Relaxed point defects in Cd2SnSiP4 (I-4)

Each is one defect in a periodic cell, named by the atoms that it adds and removes. Nearby atoms may have rearranged, and its site needn't be the most stable one. Unless it was free, the lattice is the bulk crystal's, which may come from another functional.

V in place of one Si atom (Cd12P24Si5Sn6V, charge +1), relaxed in r2SCAN:
48
Lattice="2.905 -8.7151 -5.527 2.905 8.7151 -5.527 8.7151 -2.905 5.527" pbc="T T T"
Cd 5.768 -2.898 -8.282
Cd 5.799 2.909 -8.274
P 4.229 -4.514 -7.007
P 7.401 -1.326 -7.035
P 4.237 1.291 -6.986
Sn 5.811 -0.063 -5.557
Cd 2.904 -8.705 -5.524
Sn 5.77 -5.81 -5.507
Cd 8.728 -2.902 -5.517
Cd 8.727 2.894 -5.523
P 7.113 -4.251 -4.058
P 10.349 -1.583 -4.057
P 4.519 4.274 -4.06
P 4.499 -7.388 -4.031
P 12.92 -4.214 -4.041
P 4.525 -1.598 -4.042
P 7.082 1.51 -4.041
Si 5.806 -8.713 -2.767
Cd 8.714 -5.817 -2.762
Si 5.82 -2.931 -2.767
Cd 2.903 -0.033 -2.783
Cd 8.759 -0.032 -2.753
V 5.804 2.903 -2.788
Si 11.621 -2.905 -2.747
P 10.302 -9.99 -1.473
P 7.138 -7.428 -1.475
P 4.477 -4.207 -1.472
P 10.286 -4.202 -1.483
P 1.314 -1.595 -1.486
P 7.142 -1.615 -1.491
P 4.463 1.624 -1.485
P 10.286 1.625 -1.493
P 7.18 4.193 -1.514
Sn 8.723 -8.706 -0.004
Cd 11.608 -5.807 0.005
Sn 2.907 -2.866 -0.036
Sn 8.717 -2.905 -0.003
Cd 5.814 -0.027 0.008
Cd 11.588 -0.006 -0.002
Sn 8.743 2.913 0.014
P 10.008 -7.14 1.486
P 7.414 -4.474 1.482
P 4.191 -1.324 1.48
P 10.007 -1.331 1.494
P 7.421 1.34 1.46
Si 8.717 -5.806 2.749
Cd 5.843 -2.85 2.751
Si 8.709 0.008 2.754

V in place of one Si atom (Cd12P24Si5Sn6V, charge -1, atomic moments summing to 1.7 μB), relaxed in r2SCAN:
48
Lattice="2.905 -8.7151 -5.527 2.905 8.7151 -5.527 8.7151 -2.905 5.527" pbc="T T T"
Cd 5.815 -0.001 -11.04
Cd 5.816 -2.934 -8.306
Si 8.714 -0.024 -8.294
Cd 5.781 2.917 -8.234
P 4.24 -4.526 -6.989
P 7.414 -1.347 -7.028
P 4.225 1.274 -6.971
Sn 5.861 -0.039 -5.561
Cd 8.712 2.877 -5.553
Sn 5.779 -5.858 -5.495
Cd 2.908 -2.903 -5.523
Cd 8.748 -2.926 -5.505
P 7.089 -4.244 -4.051
P 4.531 -1.574 -4.062
P 7.142 1.497 -4.107
P 4.486 4.286 -4.114
P 4.478 -7.39 -3.987
P 12.942 -4.234 -4.008
P 10.349 -1.575 -4.034
Cd 8.728 -5.809 -2.793
Si 5.807 -2.91 -2.772
Si 11.634 -2.907 -2.751
Cd 2.917 0.005 -2.767
Cd 8.722 -0.009 -2.794
V 5.803 2.888 -2.78
Cd 8.722 5.827 -2.733
P 10.307 -9.996 -1.474
P 7.16 -7.433 -1.505
P 4.473 -4.176 -1.472
P 10.285 -4.195 -1.481
P 1.309 -1.579 -1.525
P 7.138 -1.608 -1.485
P 10.269 1.631 -1.505
P 4.413 1.576 -1.426
P 7.2 4.222 -1.448
Sn 8.719 -8.713 -0.003
Sn 2.859 -2.874 -0.033
Sn 8.708 -2.895 -0.005
Cd 5.794 -0.004 0.01
Cd 11.597 0.034 -0.015
Sn 8.744 2.946 0.009
P 10.002 -7.134 1.484
P 7.405 -4.473 1.459
P 4.19 -1.342 1.475
P 10.008 -1.319 1.474
P 7.447 1.335 1.462
Si 8.695 -5.799 2.743
Si 8.723 0.009 2.76

V in place of one Si atom (Cd12P24Si5Sn6V, charge -3, atomic moments summing to 1.7 μB), loosely relaxed in r2SCAN:
48
Lattice="2.905 -8.7151 -5.527 2.905 8.7151 -5.527 8.7151 -2.905 5.527" pbc="T T T"
Cd 5.81 0.002 -11.018
Cd 5.875 -2.959 -8.345
Si 8.736 -0.06 -8.295
Cd 5.758 2.915 -8.189
P 4.263 -4.512 -7.008
P 7.45 -1.373 -7.046
P 4.216 1.252 -6.94
Cd 8.659 2.866 -5.561
Sn 5.771 -5.916 -5.507
Cd 2.912 -2.915 -5.53
Cd 8.766 -2.945 -5.526
Sn 5.919 -0.033 -5.515
Sn 11.608 0.005 -5.527
Sn 5.693 5.805 -5.524
P 7.086 -4.247 -4.091
P 4.515 -1.594 -4.053
P 12.954 -4.232 -3.975
P 10.332 -1.573 -4.026
P 7.092 1.605 -4.04
P 4.526 4.169 -4.027
P 4.466 -7.411 -3.929
Cd 8.687 0.032 -2.852
Cd 8.717 -5.804 -2.813
Si 5.798 -2.934 -2.794
Cd 2.879 -0.033 -2.782
Si 11.632 -2.895 -2.747
V 5.836 2.911 -2.622
P 1.252 -1.568 -1.551
P 10.342 -9.957 -1.459
P 7.152 -7.428 -1.507
P 4.467 -4.158 -1.474
P 10.28 -4.195 -1.488
P 7.151 -1.617 -1.534
P 4.378 1.516 -1.476
P 10.261 1.622 -1.511
P 7.304 4.302 -1.465
Sn 8.699 -2.881 -0.014
Cd 5.785 -0.018 -0.042
Cd 11.623 0.066 -0.011
Sn 8.761 2.966 0.014
P 7.382 -4.48 1.425
P 7.435 1.33 1.446
P 9.991 -7.127 1.488
P 4.208 -1.338 1.454
P 10.01 -1.297 1.46
Si 8.659 -5.786 2.731
Si 8.736 0.04 2.746
Cd 5.881 -2.831 2.771

V in place of one Si atom (Cd12P24Si5Sn6V, charge -2, atomic moments summing to 2.3 μB), relaxed in r2SCAN:
48
Lattice="2.905 -8.7151 -5.527 2.905 8.7151 -5.527 8.7151 -2.905 5.527" pbc="T T T"
Cd 5.81 -0.002 -11.025
Cd 5.881 -2.964 -8.346
Si 8.728 -0.034 -8.291
Cd 5.77 2.915 -8.207
P 4.264 -4.511 -7.001
P 7.426 -1.353 -7.033
P 4.222 1.256 -6.953
Sn 5.773 -5.892 -5.507
Cd 2.907 -2.915 -5.528
Cd 8.756 -2.928 -5.508
Sn 5.886 -0.037 -5.536
Cd 8.677 2.861 -5.547
Sn 5.734 5.837 -5.531
P 7.072 -4.25 -4.068
P 4.513 -1.578 -4.061
P 7.094 1.549 -4.085
P 4.536 4.22 -4.106
P 4.473 -7.394 -3.962
P 12.96 -4.244 -3.983
P 10.35 -1.572 -4.024
Cd 8.727 -5.805 -2.808
Si 5.789 -2.918 -2.781
Cd 2.86 -0.033 -2.779
Cd 8.681 0.014 -2.842
Si 11.575 2.909 -2.785
Si 11.64 -2.909 -2.749
V 5.821 2.902 -2.644
P 10.343 -9.963 -1.464
P 7.164 -7.426 -1.507
P 4.462 -4.165 -1.462
P 10.284 -4.197 -1.485
P 1.269 -1.593 -1.525
P 7.136 -1.613 -1.511
P 4.348 1.507 -1.455
P 10.25 1.613 -1.514
P 7.283 4.311 -1.451
Sn 8.716 -8.715 -0.003
Sn 8.7 -2.888 -0.017
Cd 5.789 -0.002 -0.018
Cd 11.615 0.053 -0.015
Sn 8.758 2.973 -0.001
P 7.398 -4.48 1.44
P 7.451 1.341 1.441
P 9.996 -7.136 1.488
P 4.204 -1.339 1.475
P 10.006 -1.309 1.459
Si 8.738 0.034 2.749
Cd 5.88 -2.844 2.786

V in place of one Si atom (Cd12P24Si5Sn6V, atomic moments summing to 0.9 μB), relaxed in r2SCAN:
48
Lattice="2.905 -8.7151 -5.527 2.905 8.7151 -5.527 8.7151 -2.905 5.527" pbc="T T T"
Cd 5.813 0.007 -11.043
Cd 5.79 -2.929 -8.296
Si 8.709 -0.008 -8.293
Cd 5.784 2.911 -8.243
P 4.226 -4.522 -7.001
P 7.402 -1.342 -7.04
P 4.227 1.278 -6.97
Sn 5.834 -0.061 -5.556
Sn 5.766 -5.833 -5.504
Cd 8.734 -2.914 -5.518
Cd 8.72 2.885 -5.529
P 7.099 -4.247 -4.059
P 4.526 -1.597 -4.052
P 7.1 1.507 -4.083
P 4.528 4.281 -4.096
P 4.482 -7.383 -4.002
P 12.933 -4.226 -4.023
P 10.345 -1.583 -4.045
Cd 8.718 -5.814 -2.784
Si 5.815 -2.925 -2.767
Cd 2.922 -0.012 -2.781
Cd 8.747 -0.01 -2.772
V 5.804 2.891 -2.783
Si 11.627 -2.909 -2.746
P 10.3 -9.992 -1.472
P 7.147 -7.427 -1.49
P 4.477 -4.195 -1.467
P 10.282 -4.201 -1.482
P 1.317 -1.578 -1.507
P 7.144 -1.61 -1.494
P 10.291 1.628 -1.498
P 7.182 4.197 -1.474
P 4.443 1.612 -1.44
Sn 8.715 -8.709 -0.001
Cd 11.61 -5.812 0.004
Sn 2.892 -2.86 -0.036
Sn 8.712 -2.899 -0.005
Cd 5.808 -0.014 0.002
Cd 11.599 0.017 0.001
Sn 8.749 2.93 0.005
P 10.005 -7.14 1.488
P 7.411 -4.471 1.474
P 4.194 -1.322 1.478
P 10.009 -1.326 1.484
P 7.434 1.338 1.455
Si 8.713 -5.798 2.747
Cd 5.822 -2.865 2.767
Si 8.712 0.006 2.752

Na in place of one Cd atom (Cd11NaP24Si6Sn6, charge +1), relaxed in r2SCAN:
48
Lattice="2.905 -8.7151 -5.527 2.905 8.7151 -5.527 8.7151 -2.905 5.527" pbc="T T T"
Cd 5.748 -2.911 -8.366
P 7.28 -1.19 -7.156
P 4.26 -4.568 -6.986
Cd 8.44 -2.939 -5.708
Cd 3.249 -2.679 -5.747
Sn 5.829 0.203 -5.643
Sn 5.866 -5.841 -5.513
Sn 11.578 -0.107 -5.51
P 4.75 -7.644 -4.262
P 10.046 -1.629 -4.27
P 4.579 -1.412 -4.053
P 7.132 1.681 -4.109
P 4.503 4.241 -4.091
P 7.091 -4.222 -4.01
P 12.804 -4.161 -4.038
P 12.781 0.792 -3.394
Si 11.415 -2.759 -2.947
Si 5.961 -8.774 -2.816
Cd 8.719 0.033 -2.815
Si 5.788 2.919 -2.796
Cd 8.868 5.626 -2.769
Cd 8.714 -5.764 -2.696
Si 5.89 -2.796 -2.737
Cd 2.881 -0.006 -2.679
Na 3.53 -6.087 -2.598
Si 11.624 2.679 -2.572
P 12.564 -1.049 -1.962
P 10.303 -10.055 -1.467
P 10.331 -4.092 -1.472
P 4.584 -4.018 -1.454
P 1.336 -1.707 -1.453
P 7.233 -1.537 -1.452
P 4.522 1.614 -1.485
P 7.073 4.247 -1.509
P 7.16 -7.405 -1.441
P 10.078 1.657 -1.365
Cd 5.857 -5.704 -0.029
Sn 2.97 -2.88 0.045
Cd 5.809 -0.01 0.03
Cd 11.591 5.736 -0.012
Sn 8.735 -2.901 0.056
Cd 11.46 0.069 0.081
Sn 8.543 2.98 0.08
P 7.617 -4.681 1.486
P 4.365 -1.459 1.563
P 9.995 -1.346 1.566
P 7.363 1.339 1.563
Si 8.678 -0.003 2.799

Na in place of one Cd atom (Cd23NaP48Si12Sn12, charge -1), relaxed in r2SCAN:
96
Lattice="-8.7151 -8.7151 -5.527 8.7151 -8.7151 -5.527 5.8101 -5.8101 11.0539" pbc="T T T"
Cd 0.002 -17.413 -11.01
P 1.687 -16.156 -9.574
Na -0.003 -14.527 -8.293
P 1.595 -18.73 -7.017
P -4.244 -12.897 -7.018
P 1.636 -12.841 -7.011
Cd 2.884 -14.521 -5.566
Sn 0.016 -11.61 -5.574
Sn -5.807 -11.615 -5.535
Sn 5.81 -11.613 -5.526
Cd -2.905 -8.721 -5.53
Cd 2.911 -8.717 -5.517
P 1.285 -15.873 -4.072
P -1.273 -13.203 -4.09
P 4.512 -13.21 -4.069
P 1.267 -10.035 -4.058
P 4.52 -18.996 -4.038
P -4.464 -10.104 -4.042
P 7.084 -10.049 -4.034
P -1.297 -7.376 -4.048
P 4.511 -7.392 -4.035
Cd 2.893 -17.426 -2.761
Si -0.002 -14.536 -2.793
Si 5.802 -14.518 -2.761
Cd -2.862 -11.66 -2.774
Cd 2.862 -11.65 -2.802
Cd 8.718 -11.613 -2.765
Si -5.763 -8.755 -2.795
Si -0.004 -8.706 -2.763
Cd -2.915 -5.806 -2.76
Cd 2.906 -5.808 -2.763
Si 5.769 -8.753 -2.729
P -1.334 -15.818 -1.499
P 4.483 -15.818 -1.474
P 1.311 -13.243 -1.495
P 7.144 -13.231 -1.483
P 4.414 -10.066 -1.499
P -1.321 -10.009 -1.476
P 7.082 -7.493 -1.477
P -4.473 -7.44 -1.485
P 1.322 -7.415 -1.475
P -1.327 -4.197 -1.476
P 4.489 -21.6 -1.442
Sn 2.894 -20.304 0.032
Cd -0.002 -17.423 -0.008
Cd 5.797 -17.439 0.036
Sn -2.9 -14.526 -0.006
Sn 2.89 -14.524 -0.008
Sn 8.72 -14.52 0.002
Cd -5.804 -11.613 -0.001
Cd 0.004 -11.624 0.003
Cd 5.802 -11.618 -0.009
Sn -2.903 -8.716 0
Sn 2.898 -8.723 -0.008
Sn 8.693 -8.727 -0.035
Cd -0.005 -5.809 0.01
Cd 5.818 -5.819 -0.041
P 4.125 -18.697 1.481
P 7.442 -16.091 1.481
P 1.546 -16.034 1.487
P -1.634 -12.93 1.482
P 4.189 -12.949 1.47
P 10.011 -12.943 1.479
P 1.611 -10.286 1.487
P 7.426 -10.305 1.469
P -1.618 -7.142 1.491
P 4.192 -7.132 1.462
P 1.617 -4.475 1.477
Si 2.854 -17.386 2.728
Cd 5.812 -8.715 2.734
Si 8.758 -17.378 2.797
Cd -0.034 -14.48 2.792
Cd 5.809 -14.528 2.754
Cd 11.666 -14.48 2.768
Si -2.907 -11.6 2.79
Si 2.909 -11.619 2.764
Si 8.707 -11.624 2.764
Cd -0.005 -8.718 2.783
Si 2.905 -5.81 2.759
P 4.217 -16.126 4.024
P 10.107 -16.075 4.039
P 7.386 -12.923 4.049
P 4.242 -10.319 4.036
P 10.031 -10.335 4.045
P 4.238 -4.52 4.045
P 1.586 -12.896 4.059
P -1.567 -10.324 4.076
P 1.582 -7.098 4.05
Sn 5.809 -11.621 5.519
Cd 2.908 -8.717 5.531
Sn 0.007 -11.635 5.562
P 1.298 -10.025 7.019
P 7.096 -10.043 7.001
P 4.527 -7.38 7.005
Si 5.813 -8.712 8.296
P 7.12 -7.411 9.588

Na in place of one Cd atom (Cd23NaP48Si12Sn12, atomic moments summing to 0.5 μB), relaxed in r2SCAN:
96
Lattice="-8.7151 -8.7151 -5.527 8.7151 -8.7151 -5.527 5.8101 -5.8101 11.0539" pbc="T T T"
Cd -0.004 -17.413 -11.011
P 1.681 -16.153 -9.565
Na 0.008 -14.506 -8.243
P 1.596 -18.734 -7.014
P -4.241 -12.896 -7.008
P 1.674 -12.813 -6.97
Sn 0.008 -11.598 -5.554
Cd 2.894 -14.548 -5.548
Sn -5.807 -11.613 -5.522
Sn 5.811 -11.61 -5.531
Cd -2.902 -8.713 -5.517
Cd 2.907 -8.707 -5.523
P 1.282 -15.871 -4.067
P -1.273 -13.2 -4.079
P 4.508 -13.203 -4.065
P 4.518 -18.996 -4.037
P -4.466 -10.093 -4.037
P 1.28 -10.027 -4.046
P 7.085 -10.049 -4.033
P -1.294 -7.373 -4.042
P 4.503 -7.385 -4.029
Cd 2.894 -17.431 -2.763
Si -0.001 -14.537 -2.78
Si 5.803 -14.519 -2.759
Cd -2.863 -11.655 -2.762
Cd 2.865 -11.65 -2.786
Cd 8.716 -11.617 -2.762
Si -5.763 -8.754 -2.781
Si -0.001 -8.699 -2.754
Cd -2.91 -5.802 -2.757
Cd 2.901 -5.799 -2.755
Si 5.763 -8.754 -2.738
P -1.336 -15.819 -1.492
P 4.475 -15.819 -1.473
P 1.313 -13.242 -1.487
P 7.138 -13.226 -1.477
P 4.422 -10.061 -1.488
P -1.318 -10.005 -1.472
P 7.067 -7.494 -1.466
P -4.467 -7.434 -1.483
P 1.325 -7.412 -1.468
P -1.326 -4.195 -1.472
P 4.491 -21.6 -1.442
Sn 2.897 -20.316 0.037
Cd 5.814 -17.431 0.024
Sn -2.902 -14.525 0
Sn 2.893 -14.521 0.003
Sn 8.721 -14.517 -0.003
Cd -5.803 -11.619 0.004
Cd 0.002 -11.624 0.006
Cd 5.802 -11.618 0.001
Sn -2.898 -8.716 0.006
Sn 2.897 -8.722 -0.002
Sn 8.703 -8.731 -0.033
Cd -0.002 -5.805 0.015
Cd 5.81 -5.814 -0.023
P 4.126 -18.674 1.473
P 7.435 -16.081 1.48
P 1.551 -16.044 1.488
P -1.632 -12.931 1.487
P 4.19 -12.947 1.476
P 10.011 -12.944 1.483
P 1.609 -10.289 1.49
P 7.43 -10.299 1.473
P -1.615 -7.138 1.492
P 4.193 -7.136 1.472
P 1.618 -4.473 1.482
Cd 5.812 -8.718 2.742
Si 2.856 -17.378 2.755
Si 8.763 -17.367 2.775
Cd -0.034 -14.481 2.795
Cd 5.812 -14.517 2.757
Cd 11.668 -14.475 2.763
Si -2.904 -11.596 2.788
Si 2.909 -11.617 2.77
Si 8.712 -11.623 2.768
Cd 0.002 -8.714 2.779
Si 2.908 -5.807 2.764
P 4.224 -16.116 4.032
P 10.098 -16.072 4.042
P 4.242 -10.319 4.041
P 4.241 -4.518 4.047
P 1.586 -12.9 4.064
P 7.384 -12.914 4.053
P -1.564 -10.319 4.074
P 10.036 -10.328 4.052
P 1.584 -7.097 4.052
Sn 5.809 -11.614 5.527
Cd 2.913 -8.714 5.526
Cd 8.709 -8.711 5.525
Sn 0.009 -11.627 5.564
P 1.304 -10.022 7.018
P 7.096 -10.037 7.01
P 4.524 -7.38 7.01
Si 5.812 -8.707 8.303
P 7.127 -7.408 9.594

Sb in place of one Sn atom (Cd24P48SbSi12Sn11, charge +1), relaxed in r2SCAN:
96
Lattice="-8.7151 -8.7151 -5.527 8.7151 -8.7151 -5.527 5.8101 -5.8101 11.0539" pbc="T T T"
P 1.607 -16.092 -9.585
Cd 0.03 -14.498 -8.302
P 1.577 -18.73 -7.009
P -4.231 -12.912 -7.004
P 1.585 -12.902 -6.997
Sb 0.002 -17.43 -5.534
Cd -2.917 -14.508 -5.508
Cd 2.923 -14.515 -5.545
Sn 0.007 -11.603 -5.528
Sn 5.808 -11.627 -5.538
Cd -2.915 -8.717 -5.515
P 4.532 -19.005 -4.059
P -1.289 -13.186 -4.056
P 7.109 -10.052 -4.056
P -1.291 -7.382 -4.053
P 1.296 -15.862 -4.046
P 4.517 -13.193 -4.044
P -4.538 -10.049 -4.027
P 1.296 -10.029 -4.049
P 4.537 -7.372 -4.03
Cd 2.934 -17.456 -2.753
Si -0.029 -14.521 -2.758
Si 5.809 -14.529 -2.766
Cd -2.899 -11.612 -2.759
Cd 2.902 -11.615 -2.775
Cd 8.692 -11.646 -2.776
Si -5.807 -8.679 -2.769
Si 0.002 -8.703 -2.763
Si 5.809 -8.744 -2.772
Cd -2.895 -5.802 -2.771
Cd 2.902 -5.805 -2.756
P 4.488 -21.627 -1.487
P -1.333 -15.822 -1.473
P 4.479 -15.821 -1.483
P 1.339 -13.25 -1.503
P 7.139 -13.244 -1.473
P -1.319 -10.006 -1.485
P 4.479 -10.007 -1.475
P -4.472 -7.417 -1.478
P 1.33 -7.414 -1.479
P 7.143 -7.412 -1.484
P -1.321 -4.197 -1.479
Sn 2.924 -20.337 -0.002
Cd 0.001 -17.427 0.013
Cd 5.809 -17.435 0
Sn 2.91 -14.529 0
Sn 8.717 -14.54 0
Cd 0.004 -11.628 -0.014
Cd 5.796 -11.634 -0.019
Sn -2.889 -8.712 -0.005
Sn 2.893 -8.714 -0.002
Cd 0.004 -5.806 0.004
Sn 2.902 -2.902 -0.004
P 4.199 -18.762 1.489
P 1.62 -16.098 1.481
P 7.421 -16.103 1.482
P -1.605 -12.951 1.473
P 4.201 -12.951 1.481
P 10.009 -12.954 1.473
P 1.614 -10.299 1.472
P 7.42 -10.283 1.479
P -1.61 -7.137 1.48
P 4.184 -7.134 1.471
P 1.615 -4.471 1.484
Si 2.908 -17.427 2.77
Si 8.724 -17.425 2.763
Cd 0.007 -14.521 2.763
Cd 5.812 -14.529 2.765
Cd 11.631 -14.53 2.762
Si -2.894 -11.62 2.759
Si 2.908 -11.62 2.764
Si 8.752 -11.619 2.771
Cd 0.006 -8.717 2.757
Cd 5.785 -8.684 2.773
Si 2.903 -5.802 2.768
P 10.048 -16.128 4.047
P 7.391 -12.894 4.032
P -1.575 -10.319 4.039
P 4.246 -10.326 4.037
P 1.582 -7.105 4.045
P 4.24 -4.51 4.041
P 4.23 -16.132 4.054
P 1.58 -12.91 4.053
P 10.055 -10.318 4.056
Cd 8.723 -14.512 5.527
Sn 0.001 -11.607 5.517
Sn 5.812 -11.615 5.528
Cd 2.91 -8.719 5.522
Sn 5.805 -5.806 5.533
Cd 2.922 -2.922 5.546
P 1.294 -10.044 7.005
P 7.102 -10.044 7.007
P 4.519 -7.389 7.002
Si 5.814 -8.712 8.291
P 7.147 -7.42 9.568
Cd 5.814 -5.814 11.041

Sb in place of one Sn atom (Cd24P48SbSi12Sn11, charge -1), relaxed in r2SCAN:
96
Lattice="-8.7151 -8.7151 -5.527 8.7151 -8.7151 -5.527 5.8101 -5.8101 11.0539" pbc="T T T"
P 1.685 -16.128 -9.618
Cd 0.063 -14.538 -8.362
P 1.732 -18.772 -7.175
P -4.211 -12.944 -7.039
P 1.594 -12.923 -7.023
Sn -5.756 -11.627 -5.561
Cd 2.893 -14.561 -5.542
Sn 0.005 -11.663 -5.53
Sn 5.821 -11.614 -5.535
Cd 2.89 -8.821 -5.477
P -4.38 -10.049 -4.171
P 4.523 -13.204 -4.074
P 7.112 -10.035 -4.06
P 4.498 -7.416 -4.084
P 4.51 -18.989 -4.03
P 1.268 -15.838 -4.044
P -1.293 -13.216 -4.043
P 1.281 -10.122 -4.005
P -1.288 -7.414 -4.046
Si -5.695 -8.777 -2.863
Cd 2.854 -17.423 -2.757
Si 5.822 -14.508 -2.771
Cd -2.9 -11.635 -2.772
Cd 8.778 -11.614 -2.83
Si -0.003 -8.753 -2.759
Si 5.827 -8.677 -2.784
Cd -2.883 -5.831 -2.751
Cd 2.915 -5.844 -2.781
Si 0.026 -14.515 -2.749
Cd 2.947 -11.654 -2.723
P 7.146 -7.36 -1.571
P 4.488 -21.623 -1.478
P -1.305 -15.808 -1.458
P 4.479 -15.802 -1.496
P 7.173 -13.211 -1.51
P -1.336 -10.025 -1.461
P 4.53 -10.002 -1.484
P 1.339 -7.457 -1.491
P -4.465 -7.443 -1.505
P -1.317 -4.202 -1.479
P 1.331 -13.22 -1.439
Cd 5.817 -17.417 -0.033
Sn -2.891 -14.525 0.003
Sn 2.901 -14.538 0.01
Sn 8.74 -14.507 -0.016
Cd -5.803 -11.596 -0.008
Cd 0.003 -11.611 0.031
Cd 5.85 -11.633 0.016
Sb 8.684 -8.844 -0.013
Sn -2.909 -8.714 0.002
Sn 2.939 -8.726 -0.012
Cd 0.02 -5.83 -0.019
Cd 5.839 -5.841 -0.022
P 4.22 -18.769 1.436
P 7.451 -16.104 1.447
P 1.655 -4.501 1.43
P 1.619 -16.126 1.478
P 4.2 -12.961 1.468
P -1.619 -12.944 1.492
P 9.98 -12.911 1.478
P 1.639 -10.28 1.477
P 4.225 -7.152 1.479
P -1.604 -7.136 1.477
P 7.25 -10.396 1.719
Si 2.931 -17.461 2.737
Cd 5.843 -14.521 2.721
Cd 11.606 -14.486 2.742
Si 2.935 -5.806 2.749
Si 8.728 -17.435 2.752
Cd -0.006 -14.542 2.751
Si 8.629 -11.669 2.834
Si -2.905 -11.606 2.77
Si 2.92 -11.623 2.757
Cd 0.025 -8.7 2.752
Cd 5.759 -8.7 2.867
P 4.301 -16.182 3.983
P 10.06 -16.143 4.029
P 1.587 -12.925 4.008
P 10.018 -10.36 4.05
P -1.55 -10.323 4.035
P 1.603 -7.091 4.038
P 7.392 -13.018 4.133
P 4.192 -10.358 4.111
P 4.246 -4.52 4.054
Cd 2.998 -14.526 5.405
Cd -2.888 -14.518 5.516
Sn 5.812 -11.657 5.532
Sn 0.038 -11.623 5.501
Sn 11.606 -11.63 5.522
Cd 8.709 -8.741 5.537
Cd 2.897 -8.693 5.559
P 1.311 -10.059 7.013
P 7.094 -10.065 7.006
P 4.523 -7.372 7.02
Si 5.815 -8.722 8.288
P 7.15 -7.441 9.572

Sb in place of one Sn atom (Cd24P48SbSi12Sn11, atomic moments summing to 0.5 μB), relaxed in r2SCAN:
96
Lattice="-8.7151 -8.7151 -5.527 8.7151 -8.7151 -5.527 5.8101 -5.8101 11.0539" pbc="T T T"
P 1.63 -16.112 -9.587
Cd 0.027 -14.521 -8.311
P 1.637 -18.766 -7.087
P -4.236 -12.919 -7.014
P 1.58 -12.912 -7.006
Cd 2.91 -14.53 -5.537
Sn -5.802 -11.617 -5.538
Sn -0.002 -11.629 -5.526
Sn 5.81 -11.621 -5.532
Cd 2.899 -8.755 -5.512
P 4.517 -13.195 -4.052
P -4.476 -10.043 -4.091
P 7.092 -10.039 -4.053
P 4.499 -7.391 -4.064
P 4.516 -19.004 -4.047
P 1.307 -15.821 -4.012
P -1.294 -13.2 -4.045
P 1.284 -10.067 -4.032
P -1.293 -7.391 -4.043
Cd 2.899 -17.443 -2.753
Si 5.807 -14.524 -2.764
Cd -2.902 -11.62 -2.768
Cd 2.913 -11.626 -2.751
Cd 8.706 -11.632 -2.792
Si -5.771 -8.732 -2.801
Si -0.002 -8.723 -2.759
Si 5.796 -8.704 -2.778
Cd -2.905 -5.813 -2.761
Cd 2.899 -5.812 -2.772
Si 0.005 -14.504 -2.742
P 4.481 -21.627 -1.478
P -1.32 -15.811 -1.467
P 4.478 -15.816 -1.479
P 1.33 -13.218 -1.454
P 7.139 -13.231 -1.483
P -1.33 -10.011 -1.472
P 4.492 -10.005 -1.476
P -4.479 -7.43 -1.487
P 1.331 -7.428 -1.485
P 7.11 -7.382 -1.528
P -1.328 -4.2 -1.479
Cd 5.808 -17.431 -0.003
Sn -2.905 -14.523 0.003
Sn 2.9 -14.531 0.006
Sn 8.716 -14.524 -0.001
Cd -0.003 -11.612 0.019
Cd 5.803 -11.635 0.003
Sn -2.907 -8.715 -0.001
Sn 2.906 -8.717 -0.004
Sb 8.704 -8.747 0
Cd 0 -5.819 -0.006
Cd 5.8 -5.808 0.006
P 4.195 -18.765 1.471
P 1.612 -16.109 1.48
P 7.426 -16.102 1.472
P 4.188 -12.957 1.482
P -1.619 -12.948 1.484
P 9.99 -12.94 1.481
P 1.616 -10.28 1.484
P -1.615 -7.139 1.479
P 4.191 -7.141 1.482
P 1.62 -4.484 1.464
P 7.346 -10.342 1.577
Si 2.909 -17.437 2.761
Si 8.715 -17.43 2.762
Cd -0.001 -14.53 2.76
Cd 5.813 -14.528 2.755
Cd 11.614 -14.516 2.759
Si -2.907 -11.617 2.768
Si 2.903 -11.618 2.764
Si 8.687 -11.649 2.799
Cd 0.001 -8.71 2.766
Cd 5.78 -8.692 2.809
Si 2.904 -5.805 2.765
P 4.249 -16.149 4.032
P 10.048 -16.141 4.04
P 1.576 -12.915 4.038
P -1.574 -10.326 4.046
P 4.238 -4.516 4.046
P 7.384 -12.954 4.082
P 4.222 -10.339 4.066
P 10.031 -10.342 4.051
P 1.58 -7.1 4.05
Cd 2.935 -14.519 5.492
Sn 0.003 -11.622 5.519
Sn 5.809 -11.631 5.533
Sn 11.615 -11.626 5.526
Cd 2.897 -8.715 5.537
Cd 8.713 -8.724 5.53
Cd 2.907 -2.911 5.531
P 1.288 -10.05 7.008
P 7.092 -10.045 7.005
P 4.514 -7.381 7.007
Si 5.806 -8.713 8.291
P 7.137 -7.423 9.571
Cd 5.81 -5.811 11.052

Ti in place of one Sn atom (Cd12P24Si6Sn5Ti), relaxed in r2SCAN:
48
Lattice="2.905 -8.7151 -5.527 2.905 8.7151 -5.527 8.7151 -2.905 5.527" pbc="T T T"
Cd 5.806 -2.845 -8.236
Cd 5.802 2.857 -8.233
P 4.232 -4.513 -7.002
P 7.352 -1.169 -6.939
P 4.244 1.187 -6.94
Sn 5.799 -5.824 -5.537
Cd 2.907 -2.88 -5.508
Cd 8.658 -2.891 -5.529
Ti 5.79 -0.005 -5.533
Cd 8.71 2.841 -5.502
Cd 2.926 2.921 -5.54
P 12.905 -4.224 -4.055
P 4.648 -1.568 -4.123
P 10.312 -1.564 -4.07
P 6.959 1.548 -4.12
P 4.516 -7.393 -4.045
P 7.101 -4.266 -4.044
P 4.492 4.285 -4.03
Si 5.823 -8.716 -2.771
Cd 8.735 -5.825 -2.773
Si 5.81 -2.942 -2.759
Si 11.598 -2.897 -2.773
Cd 2.959 -0.021 -2.832
Cd 8.663 0.017 -2.82
Si 5.789 2.929 -2.773
P 10.307 -10.017 -1.492
P 7.164 -7.426 -1.484
P 4.487 -4.22 -1.455
P 10.279 -4.202 -1.486
P 1.358 -1.614 -1.515
P 7.138 -1.622 -1.493
P 4.476 1.615 -1.494
P 10.273 1.607 -1.512
P 7.117 4.219 -1.479
Sn 8.738 -8.722 -0.008
Sn 2.911 -2.9 -0.006
Sn 8.703 -2.909 -0.01
Cd 0.021 -0.016 -0.014
Cd 5.813 0.003 -0.018
Sn 8.711 2.915 -0.016
P 10.037 -7.161 1.501
P 7.418 -4.5 1.473
P 4.207 -1.324 1.474
P 10.017 -1.337 1.463
P 7.436 1.321 1.461
Si 8.723 -5.822 2.749
Si 8.73 -0.006 2.75
Cd 5.812 -2.907 2.762
